Relaxed crystal structures

EuPtGe3 (I4mm), relaxed in PBE:
{"group": "I4mm", "cell": {"a": 4.512, "c": 10.119}, "sites": [["Eu", "2a", 0, 0, 0], ["Pt", "2a", 0, 0, 0.3502], ["Ge", "2a", 0, 0, 0.5934], ["Ge", "4b", 0, 0.5, 0.2405]]}

LaPtSi3 (I4mm), relaxed in PBE:
{"group": "I4mm", "cell": {"a": 4.375, "c": 9.689}, "sites": [["La", "2a", 0, 0, 0], ["Pt", "2a", 0, 0, 0.3495], ["Si", "2a", 0, 0, 0.6012], ["Si", "4b", 0, 0.5, 0.2376]]}

LaPtAl2Si (I4mm), relaxed in PBE:
{"group": "I4mm", "cell": {"a": 4.288, "c": 10.705}, "sites": [["La", "2a", 0, 0, 0], ["Pt", "2a", 0, 0, 0.353], ["Si", "2a", 0, 0, 0.5783], ["Al", "4b", 0, 0.5, 0.2357]]}

LaPtAl2Ge (I4mm), relaxed in PBE:
{"group": "I4mm", "cell": {"a": 4.325, "c": 10.849}, "sites": [["La", "2a", 0, 0, 0], ["Pt", "2a", 0, 0, 0.3478], ["Ge", "2a", 0, 0, 0.579], ["Al", "4b", 0, 0.5, 0.2386]]}

TbIrSi3 (I4mm), relaxed in PBE:
{"group": "I4mm", "cell": {"a": 4.203, "c": 9.804}, "sites": [["Tb", "2a", 0, 0, 0], ["Ir", "2a", 0, 0, 0.3454], ["Si", "2a", 0, 0, 0.5839], ["Si", "4b", 0, 0.5, 0.2331]]}

LaPt2AlSi (I4mm), relaxed in PBE:
{"group": "I4mm", "cell": {"a": 4.349, "c": 10.207}, "sites": [["La", "2a", 0, 0, 0], ["Al", "2a", 0, 0, 0.3711], ["Si", "2a", 0, 0, 0.6279], ["Pt", "4b", 0, 0.5, 0.243]]}

LaIrPtAl2 (I4mm), relaxed in PBE:
{"group": "I4mm", "cell": {"a": 4.135, "c": 11.455}, "sites": [["La", "2a", 0, 0, 0], ["Pt", "2a", 0, 0, 0.377], ["Ir", "2a", 0, 0, 0.6177], ["Al", "4b", 0, 0.5, 0.2448]]}

YIrPtAl2 (I4mm), relaxed in PBE:
{"group": "I4mm", "cell": {"a": 3.977, "c": 11.65}, "sites": [["Y", "2a", 0, 0, 0], ["Pt", "2a", 0, 0, 0.3809], ["Ir", "2a", 0, 0, 0.6123], ["Al", "4b", 0, 0.5, 0.2437]]}

NdPtAl2Si (I4mm), relaxed in PBE:
{"group": "I4mm", "cell": {"a": 4.236, "c": 10.677}, "sites": [["Nd", "2a", 0, 0, 0], ["Pt", "2a", 0, 0, 0.3539], ["Si", "2a", 0, 0, 0.5777], ["Al", "4b", 0, 0.5, 0.2355]]}

LaIrAl2As (I4mm), relaxed in PBE:
{"group": "I4mm", "cell": {"a": 4.327, "c": 10.887}, "sites": [["La", "2a", 0, 0, 0], ["Ir", "2a", 0, 0, 0.3405], ["As", "2a", 0, 0, 0.5657], ["Al", "4b", 0, 0.5, 0.2409]]}

LaIrAl2Si (I4mm), relaxed in PBE:
{"group": "I4mm", "cell": {"a": 4.252, "c": 10.803}, "sites": [["La", "2a", 0, 0, 0], ["Ir", "2a", 0, 0, 0.3522], ["Si", "2a", 0, 0, 0.5748], ["Al", "4b", 0, 0.5, 0.2356]]}

LaPtAl3 (I4mm), relaxed in PBE:
{"group": "I4mm", "cell": {"a": 4.37, "c": 10.79}, "sites": [["La", "2a", 0, 0, 0], ["Pt", "2a", 0, 0, 0.3595], ["Al", "2a", 0, 0, 0.5889], ["Al", "4b", 0, 0.5, 0.2443]]}
